Relaxed point defects in Nd2ReO5 (I4/m)

Each is one defect in a periodic cell, named by the atoms that it adds and removes. Nearby atoms may have rearranged, and its site needn't be the most stable one. Unless it was free, the lattice is the bulk crystal's, which may come from another functional.

Re in place of one O atom (Nd16O39Re9, charge +4, atomic moments summing to 1 μB), loosely relaxed in r2SCAN:
64
Lattice="8.8293 0 -5.9121 0 -8.8293 -5.9121 0 8.8293 -5.9121" pbc="T T T"
O 8.804 -4.463 -13.351
O 6.083 -3.534 -13.395
O 7.978 1.684 -13.314
O 5.251 2.844 -13.296
O 4.526 0.092 -13.233
O 8.695 4.354 -13.229
O 7.206 -0.806 -13.083
Nd 7.81 -2.916 -11.935
Nd 2.935 -0.912 -11.758
Nd 6.014 1.065 -11.845
Nd 7.774 5.994 -11.772
Re 4.364 -4.379 -10.786
Re 4.282 4.541 -10.681
O 0.783 -1.683 -10.492
O 1.703 0.811 -10.478
O 8.019 -7.126 -10.359
O 5.222 -6.12 -10.39
O 8.776 -4.402 -10.392
O 8.054 1.635 -10.424
O 7.094 8.075 -10.418
O 6.039 -3.612 -10.325
O 3.549 -2.719 -10.319
O 7.366 -1.179 -10.298
O 4.546 0.028 -10.315
O 5.22 2.899 -10.321
O 2.693 3.509 -10.284
O 8.737 4.405 -10.337
O 5.91 5.451 -10.291
Re 0.018 0.006 -9.981
Re 8.759 -0.049 -9.945
Nd 7.146 -5.334 -8.89
Nd 1.527 -3.475 -8.909
Nd 5.394 -1.62 -8.865
Nd 3.54 1.602 -8.908
Nd 7.21 3.479 -8.875
Nd 3.63 -7.023 -8.81
Nd 1.488 4.982 -8.802
Nd 5.597 7.317 -8.716
Re 0.028 0.032 -7.754
O 3.525 6.221 -7.678
O 3.522 -2.7 -7.56
O 1.047 7.062 -7.589
O 2.707 -5.244 -7.424
O 6.023 -3.514 -7.405
O 4.527 0.032 -7.374
O 1.708 0.86 -7.359
O 5.247 2.801 -7.434
O 2.698 3.558 -7.404
O 7.22 -0.929 -7.313
O 8.072 1.605 -7.299
O 0.832 -1.682 -7.221
Re 4.375 4.455 -7.093
Re 4.34 -4.317 -6.99
Nd 2.86 -0.913 -6.156
Nd 6.132 0.974 -5.962
Nd 0.902 -5.978 -5.893
Nd 0.87 2.844 -5.909
O 3.072 -2.643 -4.403
O 1.768 0.566 -4.364
O 2.71 3.583 -4.417
O 4.049 -0.264 -4.098
Re 2.378 -1.004 -3.141
Re 0.029 -0.081 -1.88
O 1.909 0.553 -1.754

Re in place of one O atom (Nd16O39Re9, charge +6, atomic moments summing to 1 μB), loosely relaxed in r2SCAN:
64
Lattice="8.8293 0 -5.9121 0 -8.8293 -5.9121 0 8.8293 -5.9121" pbc="T T T"
O 5.201 2.736 -13.39
O 6.302 -3.807 -13.258
O 7.111 -0.763 -13.323
O 4.398 -0.003 -13.306
O 7.995 1.665 -13.161
O 8.581 -4.561 -12.389
Re 6.946 -5.433 -11.888
Nd 7.832 -2.403 -11.867
Nd 7.925 5.999 -11.876
Nd 2.876 -0.901 -11.847
Nd 5.951 0.942 -11.807
Re 4.499 -4.486 -10.735
Re 4.376 4.469 -10.713
O 8.034 -6.564 -10.589
O 5.45 -6.183 -10.512
O 6.502 -3.934 -10.537
O 1.669 0.921 -10.382
O 7.975 1.68 -10.427
O 7.167 8.15 -10.372
O 0.868 -1.632 -10.325
O 7.091 -0.78 -10.333
O 4.368 0.015 -10.341
O 6.073 5.285 -10.324
O 3.747 -2.796 -10.249
O 5.2 2.773 -10.227
O 2.661 3.661 -10.172
Re 0.056 -0.01 -10.015
Re 8.808 0.04 -9.908
Nd 7.193 3.446 -9.11
Nd 1.768 -3.444 -8.977
Nd 3.457 -7.281 -8.873
Nd 3.438 1.58 -8.875
Nd 5.334 7.283 -8.896
Nd 5.311 -1.534 -8.834
Nd 1.737 5.486 -8.715
Nd 7.174 -5.474 -8.611
Re 0.026 0.051 -7.8
Re 8.792 0.068 -7.698
O 2.707 -5.205 -7.599
O 6.068 -3.586 -7.466
O 3.53 -2.717 -7.41
O 0.784 -1.664 -7.42
O 4.309 -0.051 -7.42
O 1.666 0.879 -7.351
O 2.846 3.549 -7.399
O 0.052 4.43 -7.45
O 3.661 6.092 -7.42
O 1.699 -7.961 -7.34
O 7.146 -0.863 -7.337
O 7.91 1.818 -7.269
O 0.834 7.23 -7.273
O 5.488 2.688 -7.215
Re 4.385 -4.372 -7.024
Re 4.459 4.4 -6.995
Nd 1.335 -6.116 -5.937
Nd 2.723 -0.964 -5.894
Nd 5.878 0.613 -5.945
Nd 0.969 2.805 -5.901
O 1.638 0.822 -4.451
O 3.537 -2.709 -4.381
O 0.743 -1.723 -4.4
O 4.332 -0.07 -4.417
O 2.84 3.538 -4.447
O 0.068 4.446 -4.396

O in place of one Nd atom (Nd15O41Re8, charge -1), loosely relaxed in r2SCAN:
64
Lattice="8.8293 0 -5.9121 0 -8.8293 -5.9121 0 8.8293 -5.9121" pbc="T T T"
O 8.6 -4.115 -13.459
O 6.065 -3.522 -13.285
O 4.421 0.025 -13.286
O 8.809 4.385 -13.279
O 7.156 -0.874 -13.218
O 7.991 1.645 -13.242
O 5.35 2.74 -13.246
Nd 2.774 -0.902 -11.806
Nd 6.037 0.888 -11.813
Nd 7.972 6.065 -11.808
Nd 7.886 -2.831 -11.658
Re 4.372 -4.426 -10.705
Re 4.394 4.407 -10.597
O 0.818 -1.713 -10.437
O 7.156 -0.869 -10.372
O 7.978 1.655 -10.409
O 8.776 4.402 -10.394
O 7.148 7.896 -10.374
O 7.851 -7.255 -10.267
O 5.231 -6.095 -10.275
O 3.538 -2.727 -10.273
O 4.431 0.003 -10.333
O 1.709 0.743 -10.266
O 5.276 2.715 -10.282
O 8.769 -4.279 -10.201
O 6.044 -3.562 -10.233
O 2.835 3.625 -10.195
O 6.017 5.2 -10.212
Re 0.015 0.036 -9.933
Nd 3.474 -7.26 -8.864
Nd 7.302 -5.388 -8.922
Nd 1.575 -3.479 -8.945
Nd 5.356 -1.549 -8.864
Nd 7.273 3.368 -8.854
Nd 3.479 1.573 -8.832
Nd 1.54 5.367 -8.814
Nd 5.365 7.264 -8.805
O 0.622 -5.299 -7.745
O 3.048 -5.095 -7.748
Re 0.016 -0.043 -7.726
O 6.109 -3.591 -7.451
O 2.731 3.587 -7.455
O 1.676 -8.065 -7.4
O 4.412 0.025 -7.374
O 7.758 1.518 -7.441
O 5.252 2.75 -7.402
O 3.549 6.122 -7.409
O 3.679 -2.67 -7.349
O 0.901 -1.686 -7.307
O 7.145 -0.956 -7.329
O 1.693 0.847 -7.316
O 0.808 7.114 -7.311
Re 4.52 -4.382 -7.051
Re 4.416 4.433 -7.001
Nd 2.821 -0.902 -5.901
Nd 6.036 0.879 -5.877
Nd 0.887 2.815 -5.927
O 0.881 -1.665 -4.472
O 2.686 3.555 -4.482
O 3.587 -2.716 -4.364
O 4.406 -0.006 -4.394
O 1.697 0.861 -4.444
Re 0.028 -0.003 -4.059
Re 0.001 0.039 -1.854

O in place of one Nd atom (Nd15O41Re8, charge -3), loosely relaxed in r2SCAN:
64
Lattice="8.8293 0 -5.9121 0 -8.8293 -5.9121 0 8.8293 -5.9121" pbc="T T T"
O 8.234 -3.363 -14.098
O 4.458 -0.048 -13.277
O 5.3 2.695 -13.288
O 5.979 -3.538 -13.201
O 7.192 -0.867 -13.214
O 8.019 1.645 -13.241
Nd 7.935 -2.866 -11.763
Nd 2.791 -0.953 -11.814
Nd 6.041 0.879 -11.812
Nd 7.95 5.986 -11.793
Re 4.386 -4.455 -10.683
Re 4.402 4.4 -10.7
O 0.842 -1.747 -10.418
O 7.184 -0.925 -10.373
O 7.981 1.618 -10.381
O 7.182 7.892 -10.372
O 5.273 -6.113 -10.283
O 6.045 -3.562 -10.303
O 3.534 -2.756 -10.269
O 4.46 -0.036 -10.333
O 1.744 0.699 -10.277
O 5.315 2.708 -10.313
O 6.116 5.224 -10.26
O 7.884 -7.264 -10.238
O 8.718 -4.278 -10.182
O 2.817 3.573 -10.151
Re 0.045 0.015 -9.93
Nd 7.268 -5.342 -8.862
Nd 1.622 -3.503 -8.898
Nd 3.511 1.593 -8.888
Nd 7.216 3.465 -8.914
Nd 1.562 5.282 -8.862
Nd 3.515 -7.244 -8.8
Nd 5.386 -1.621 -8.822
Nd 5.421 7.192 -8.848
Re 0.057 -0.04 -7.719
O 2.826 -5.236 -7.569
O 7.875 1.582 -7.455
O 1.74 -8.126 -7.421
O 0.027 -4.494 -7.396
O 6.13 -3.604 -7.435
O 3.634 -2.711 -7.405
O 4.456 0.003 -7.37
O 5.258 2.73 -7.408
O 2.7 3.512 -7.396
O 0.02 4.353 -7.357
O 3.5 6.06 -7.4
O 7.166 -0.92 -7.304
O 1.743 0.845 -7.346
O 0.808 7.09 -7.313
O 0.974 -1.65 -7.233
Re 4.421 -4.438 -7.006
Re 4.365 4.385 -6.964
Nd 2.877 -0.919 -5.883
Nd 6.081 0.877 -5.886
Nd 0.934 2.763 -5.925
O 0.915 -1.703 -4.455
O 0.049 4.286 -4.496
O 3.627 -2.714 -4.385
O 4.47 -0.003 -4.388
O 1.72 0.82 -4.45
O 2.716 3.505 -4.398
Re 0.038 -0.043 -4.054
Re 0.032 0.027 -1.848

O in place of one Nd atom (Nd15O41Re8, charge -5), loosely relaxed in r2SCAN:
64
Lattice="8.8293 0 -5.9121 0 -8.8293 -5.9121 0 8.8293 -5.9121" pbc="T T T"
O 6.087 -3.365 -13.572
O 7.207 -0.889 -13.26
O 4.471 -0.011 -13.313
O 8.041 1.638 -13.243
O 5.338 2.709 -13.219
O 6.56 -5.182 -12.115
Nd 2.827 -0.997 -11.855
Nd 7.846 -3.108 -11.812
Nd 6.088 0.859 -11.815
Nd 8.022 5.985 -11.807
Re 4.498 4.392 -10.715
Re 4.456 -4.414 -10.642
O 5.35 2.709 -10.454
O 0.885 -1.749 -10.415
O 7.201 -0.934 -10.399
O 4.468 -0.036 -10.353
O 1.702 0.701 -10.398
O 8.04 1.599 -10.403
O 6.178 5.249 -10.351
O 7.229 7.879 -10.401
O 3.582 -2.741 -10.313
O 7.868 -7.233 -10.236
O 8.805 -4.251 -10.114
O 6.07 -3.502 -10.088
O 2.868 3.614 -10.143
O 5.222 -6.1 -10.037
Re 0.016 0.023 -9.969
Nd 7.31 -5.313 -8.86
Nd 1.631 -3.506 -8.879
Nd 3.435 1.599 -8.948
Nd 5.386 7.27 -8.946
Nd 3.497 -7.218 -8.8
Nd 5.413 -1.563 -8.795
Nd 7.297 3.522 -8.751
Nd 1.701 5.272 -8.819
Re 0.05 -0.056 -7.756
O 5.144 2.648 -7.797
O 2.873 -5.204 -7.61
O 0.021 -4.231 -7.563
O 7.901 1.549 -7.525
O 1.74 -8.146 -7.423
O 6.188 -3.583 -7.362
O 3.683 -2.684 -7.42
O 0.994 -1.644 -7.361
O 7.253 -0.982 -7.363
O 4.477 0.059 -7.385
O 1.748 0.872 -7.358
O 3.669 6.032 -7.364
O 2.846 3.56 -7.32
O 0.089 4.336 -7.336
O 0.916 7.055 -7.338
Re 4.485 -4.423 -7.016
Re 4.65 4.349 -6.933
Nd 6.047 1.301 -5.953
Nd 2.931 -0.876 -5.912
Nd 1.01 2.777 -5.908
O 0.989 -1.687 -4.503
O 4.47 0.115 -4.469
O 1.755 0.849 -4.463
O 3.678 -2.684 -4.393
O 2.753 3.574 -4.439
O 0.067 4.338 -4.447
Re 0.064 -0.086 -4.099
Re 0.048 -0.018 -1.887

O in place of one Nd atom (Nd15O41Re8, charge -2, atomic moments summing to 0.9 μB), loosely relaxed in r2SCAN:
64
Lattice="8.8293 0 -5.9121 0 -8.8293 -5.9121 0 8.8293 -5.9121" pbc="T T T"
O 8.235 -3.369 -14.097
O 4.462 -0.042 -13.281
O 5.294 2.695 -13.296
O 8.823 4.365 -13.268
O 5.984 -3.555 -13.213
O 7.193 -0.867 -13.209
O 8.022 1.646 -13.238
Nd 7.944 -2.87 -11.762
Nd 2.795 -0.942 -11.813
Nd 6.052 0.877 -11.812
Nd 7.974 6.007 -11.791
Re 4.389 -4.455 -10.684
Re 4.405 4.4 -10.652
O 0.845 -1.746 -10.43
O 7.184 -0.92 -10.377
O 7.984 1.623 -10.382
O 7.183 7.878 -10.365
O 5.265 -6.121 -10.289
O 6.053 -3.574 -10.291
O 3.546 -2.748 -10.276
O 4.465 -0.029 -10.33
O 1.742 0.704 -10.271
O 5.308 2.709 -10.303
O 6.074 5.201 -10.251
O 7.875 -7.272 -10.244
O 8.746 -4.286 -10.182
O 2.849 3.599 -10.15
Re 0.043 0.016 -9.929
Nd 7.287 -5.368 -8.893
Nd 1.607 -3.47 -8.929
Nd 5.388 -1.607 -8.852
Nd 3.517 1.562 -8.852
Nd 7.231 3.443 -8.888
Nd 3.52 -7.277 -8.837
Nd 1.54 5.325 -8.828
Nd 5.425 7.205 -8.817
Re 0.057 -0.039 -7.716
O 2.857 -5.212 -7.57
O 7.863 1.579 -7.453
O 1.735 -8.118 -7.423
O 0.048 -4.488 -7.402
O 6.084 -3.629 -7.438
O 3.632 -2.717 -7.411
O 4.452 -0.011 -7.374
O 5.246 2.72 -7.404
O 2.694 3.525 -7.422
O 3.511 6.066 -7.394
O 7.168 -0.934 -7.31
O 1.742 0.844 -7.337
O 0.813 7.092 -7.301
O 0.97 -1.649 -7.235
Re 4.424 -4.44 -7.049
Re 4.364 4.384 -6.966
Nd 2.864 -0.921 -5.884
Nd 6.078 0.865 -5.888
Nd 0.933 2.773 -5.925
O 0.913 -1.695 -4.457
O 1.72 0.824 -4.455
O 0.033 4.297 -4.502
O 3.625 -2.718 -4.376
O 4.467 -0.019 -4.386
O 2.714 3.519 -4.373
Re 0.037 -0.038 -4.054
Re 0.029 0.031 -1.848

O in place of one Re atom (Nd16O41Re7, charge -3), loosely relaxed in r2SCAN:
64
Lattice="8.8293 0 -5.9121 0 -8.8293 -5.9121 0 8.8293 -5.9121" pbc="T T T"
O 8.822 -4.394 -13.309
O 6.096 -3.528 -13.311
O 7.219 -0.816 -13.302
O 4.436 0.008 -13.309
O 8.013 1.613 -13.291
O 5.3 2.733 -13.314
Nd 7.937 -2.875 -11.804
Nd 5.954 0.894 -11.804
Nd 2.685 -0.859 -11.681
Nd 7.97 6.147 -11.682
Re 4.416 -4.414 -10.704
Re 4.416 4.414 -10.701
O 7.781 -6.783 -10.567
O 1.049 -2.05 -10.572
O 2.051 1.048 -10.57
O 6.78 7.778 -10.571
O 7.171 -0.9 -10.451
O 7.93 1.66 -10.445
O 6.149 -3.616 -10.327
O 4.526 -0.069 -10.311
O 5.213 2.678 -10.327
O 8.762 4.306 -10.312
O 5.163 -6.101 -10.24
O 3.668 -2.728 -10.236
O 2.728 3.667 -10.24
O 6.103 5.159 -10.236
O 0.014 0.021 -9.533
Nd 7.239 -5.322 -8.941
Nd 1.593 -3.507 -8.944
Nd 3.51 1.591 -8.944
Nd 5.325 7.238 -8.943
Nd 3.478 -7.222 -8.811
Nd 5.353 -1.607 -8.811
Nd 7.225 3.477 -8.81
Nd 1.607 5.352 -8.814
Re 0.003 0.002 -7.858
O 1.655 -7.969 -7.418
O 2.762 -5.284 -7.428
O 6.068 -3.546 -7.429
O 3.531 -2.733 -7.4
O 0.819 -1.612 -7.389
O 7.176 -0.861 -7.419
O 4.394 -0.008 -7.398
O 1.614 0.818 -7.377
O 7.969 1.653 -7.416
O 5.285 2.763 -7.43
O 2.735 3.529 -7.401
O 0.012 4.393 -7.397
O 3.546 6.067 -7.429
O 0.862 7.175 -7.419
Re 4.415 -4.415 -7.003
Re 4.415 4.415 -6.999
Nd 2.878 -0.895 -5.89
Nd 0.896 2.875 -5.891
Nd 0.859 -6.149 -5.768
Nd 6.148 0.856 -5.768
O 0.901 -1.66 -4.539
O 1.66 0.9 -4.532
O 0.066 -4.307 -4.399
O 3.617 -2.68 -4.413
O 4.307 0.069 -4.398
O 2.682 3.617 -4.415
Re 0 0.001 -4.132
Re 0.001 -0.001 -1.929

O in place of one Re atom (Nd16O41Re7, charge -4, atomic moments summing to 1 μB), loosely relaxed in r2SCAN:
64
Lattice="8.8293 0 -5.9121 0 -8.8293 -5.9121 0 8.8293 -5.9121" pbc="T T T"
O 8.815 -4.426 -13.311
O 6.1 -3.545 -13.312
O 7.181 -0.83 -13.261
O 4.404 0.017 -13.31
O 8.001 1.65 -13.258
O 5.285 2.731 -13.314
Nd 7.952 -2.847 -11.84
Nd 5.984 0.879 -11.841
Nd 2.695 -0.853 -11.679
Nd 7.978 6.135 -11.68
Re 4.416 -4.415 -10.696
Re 4.416 4.414 -10.698
O 7.766 -6.755 -10.598
O 1.064 -2.074 -10.599
O 2.076 1.064 -10.599
O 6.758 7.766 -10.597
O 7.176 -0.911 -10.423
O 7.92 1.654 -10.421
O 6.149 -3.619 -10.324
O 4.534 -0.075 -10.308
O 5.211 2.681 -10.324
O 8.754 4.298 -10.308
O 5.161 -6.103 -10.235
O 3.669 -2.727 -10.232
O 2.727 3.669 -10.235
O 6.104 5.16 -10.233
O 0.004 0.004 -9.589
Nd 7.254 -5.341 -8.926
Nd 1.578 -3.487 -8.928
Nd 3.489 1.576 -8.927
Nd 5.344 7.253 -8.927
Nd 3.469 -7.215 -8.819
Nd 5.362 -1.614 -8.818
Nd 7.217 3.468 -8.817
Nd 1.616 5.362 -8.82
Re 0.002 0.001 -7.921
O 1.649 -7.953 -7.418
O 2.755 -5.272 -7.425
O 6.077 -3.557 -7.424
O 3.547 -2.73 -7.4
O 7.183 -0.876 -7.418
O 4.426 -0.016 -7.399
O 7.955 1.647 -7.417
O 5.273 2.754 -7.426
O 2.732 3.545 -7.402
O 0.019 4.426 -7.399
O 3.558 6.076 -7.425
O 0.877 7.181 -7.418
O 0.831 -1.65 -7.349
O 1.651 0.83 -7.346
Re 4.416 -4.415 -7
Re 4.416 4.415 -7.001
Nd 2.848 -0.879 -5.927
Nd 0.881 2.848 -5.928
Nd 0.853 -6.136 -5.767
Nd 6.137 0.852 -5.767
O 0.912 -1.654 -4.512
O 1.655 0.91 -4.509
O 0.075 -4.297 -4.396
O 3.62 -2.682 -4.411
O 4.299 0.075 -4.396
O 2.682 3.619 -4.412
Re 0 0 -4.121
Re 0.002 0 -1.914

One O vacancy (Nd40O99Re20, charge +2), loosely relaxed in r2SCAN:
159
Lattice="8.8293 8.8293 -5.9121 13.244 -4.4147 -2.956 0 -8.8293 -11.8241" pbc="T T T"
O 20.407 -5.227 -19.286
Nd 18.623 -6.014 -17.786
Nd 16.757 -2.815 -17.756
Nd 11.637 -0.896 -17.76
Re 13.252 -4.416 -16.523
O 16.851 -7.153 -16.377
O 15.988 -9.665 -16.292
O 17.713 -4.407 -16.298
O 18.521 -1.675 -16.32
O 9.674 -1.647 -16.345
O 15.978 -0.843 -16.337
O 13.252 0.021 -16.264
O 12.411 -2.716 -16.162
O 11.541 -5.242 -16.118
O 14.951 -3.57 -16.137
O 14.074 -6.101 -15.974
Re 8.828 0.055 -15.9
Nd 12.173 -7.34 -14.909
Nd 16.212 -5.369 -14.897
Nd 10.352 -3.38 -14.9
Nd 14.183 -1.508 -14.871
Nd 14.189 -10.396 -14.778
Nd 7.251 -5.336 -14.781
Nd 19.291 -3.469 -14.787
Nd 12.313 1.613 -14.771
Re 8.801 -8.842 -13.689
Re 8.826 0.027 -13.695
Re 17.641 -0.025 -13.688
O 12.412 -11.5 -13.339
O 9.674 -10.508 -13.269
O 7.132 -9.687 -13.267
O 4.409 -8.819 -13.3
O 13.297 -8.684 -13.308
O 10.482 -7.991 -13.254
O 7.972 -7.148 -13.261
O 5.273 -6.089 -13.34
O 8.966 -4.438 -13.326
O 17.698 -4.403 -13.33
O 6.136 -3.576 -13.338
O 12.335 -2.7 -13.261
O 9.688 -1.652 -13.27
O 18.514 -1.688 -13.258
O 15.965 -0.942 -13.282
O 7.166 -0.847 -13.277
O 13.237 -0.017 -13.312
O 19.313 0.84 -13.271
O 16.767 1.638 -13.273
O 7.983 1.698 -13.269
O 11.977 -5.644 -13.189
O 14.939 -4.116 -13.242
O 10.51 0.87 -13.247
Re 4.436 -4.416 -12.932
Re 13.15 -4.278 -12.851
Nd 11.65 -9.704 -11.837
Nd 6.016 -7.885 -11.844
Nd 9.755 -6.045 -11.786
Nd 7.945 -2.816 -11.843
Nd 16.775 -2.841 -11.805
Nd 11.612 -0.825 -11.774
Nd 14.838 0.905 -11.816
Nd 9.744 2.815 -11.785
Nd 14.89 -8.004 -11.698
Re 4.403 -4.392 -10.725
Re 13.212 -4.347 -10.66
Re 13.25 4.411 -10.7
O 1.695 -7.963 -10.397
O 10.512 -7.977 -10.374
O 7.989 -7.146 -10.398
O 14.073 -6.067 -10.361
O 8.807 -4.42 -10.356
O 9.686 -1.678 -10.39
O 18.496 -1.697 -10.397
O 7.154 -0.866 -10.403
O 15.976 -0.862 -10.404
O 19.331 0.841 -10.4
O 10.504 0.861 -10.365
O 7.976 1.679 -10.389
O 16.797 1.671 -10.392
O 13.234 -8.842 -10.32
O 5.256 -6.073 -10.304
O 2.737 -5.27 -10.275
O 11.549 -5.255 -10.275
O 14.927 -3.557 -10.296
O 6.06 -3.529 -10.312
O 3.468 -2.723 -10.309
O 13.245 0.014 -10.332
O 14.097 2.732 -10.279
O 11.568 3.569 -10.271
O 20.39 3.564 -10.326
O 8.827 4.425 -10.333
O 12.378 -2.699 -10.245
Re 8.833 -8.837 -9.98
Re 8.816 -0.008 -9.967
Re 17.651 -0.005 -9.974
Nd 7.218 -5.345 -8.876
Nd 5.332 -1.589 -8.871
Nd 7.228 3.496 -8.866
Nd 16.065 3.492 -8.861
Nd 10.43 5.338 -8.857
Nd 12.315 -7.226 -8.848
Nd 10.392 -3.499 -8.845
Nd 14.184 -1.572 -8.842
Nd 12.33 1.606 -8.842
Re 8.816 -0.002 -7.765
Re 17.666 0.006 -7.768
O 5.252 -6.103 -7.417
O 14.091 -6.091 -7.45
O 2.723 -5.259 -7.41
O 11.556 -5.265 -7.421
O 8.805 -4.438 -7.391
O 6.097 -3.566 -7.431
O 14.921 -3.557 -7.436
O 3.567 -2.744 -7.414
O 12.385 -2.734 -7.442
O 4.409 -0.012 -7.388
O 13.252 0.006 -7.381
O 10.501 0.844 -7.369
O 16.816 1.685 -7.367
O 14.102 2.728 -7.372
O 11.579 3.561 -7.368
O 8.829 4.419 -7.393
O 17.667 4.418 -7.399
O 14.918 5.252 -7.376
O 12.404 6.074 -7.369
O 9.689 7.161 -7.363
O 9.661 -1.69 -7.344
O 7.135 -0.851 -7.341
O 15.979 -0.838 -7.326
O 7.974 1.682 -7.342
Re 4.437 -4.416 -6.994
Re 13.24 -4.41 -7.018
Re 13.255 4.401 -6.921
Nd 7.894 6.03 -5.954
Nd 9.733 -6.023 -5.913
Nd 7.9 -2.829 -5.909
Nd 2.816 -0.922 -5.899
Nd 11.635 -0.949 -5.949
Nd 5.999 0.926 -5.909
Nd 14.849 0.911 -5.906
Nd 9.727 2.818 -5.926
Re 13.241 -4.404 -4.814
O 10.475 0.829 -4.557
O 9.664 -1.683 -4.483
O 7.12 -0.861 -4.468
O 13.239 -0.034 -4.469
O 7.972 1.682 -4.477
O 8.811 4.44 -4.455
O 8.824 -4.421 -4.436
O 6.093 -3.563 -4.357
O 3.56 -2.736 -4.367
O 12.39 -2.733 -4.38
O 4.405 -0.002 -4.429
O 5.27 2.743 -4.377
O 6.104 5.274 -4.401
Re 8.786 -0.02 -4.069
Nd 10.419 -3.489 -2.977
Nd 3.487 1.601 -2.962
Nd 5.306 -1.607 -2.942
O 1.678 0.867 -1.431
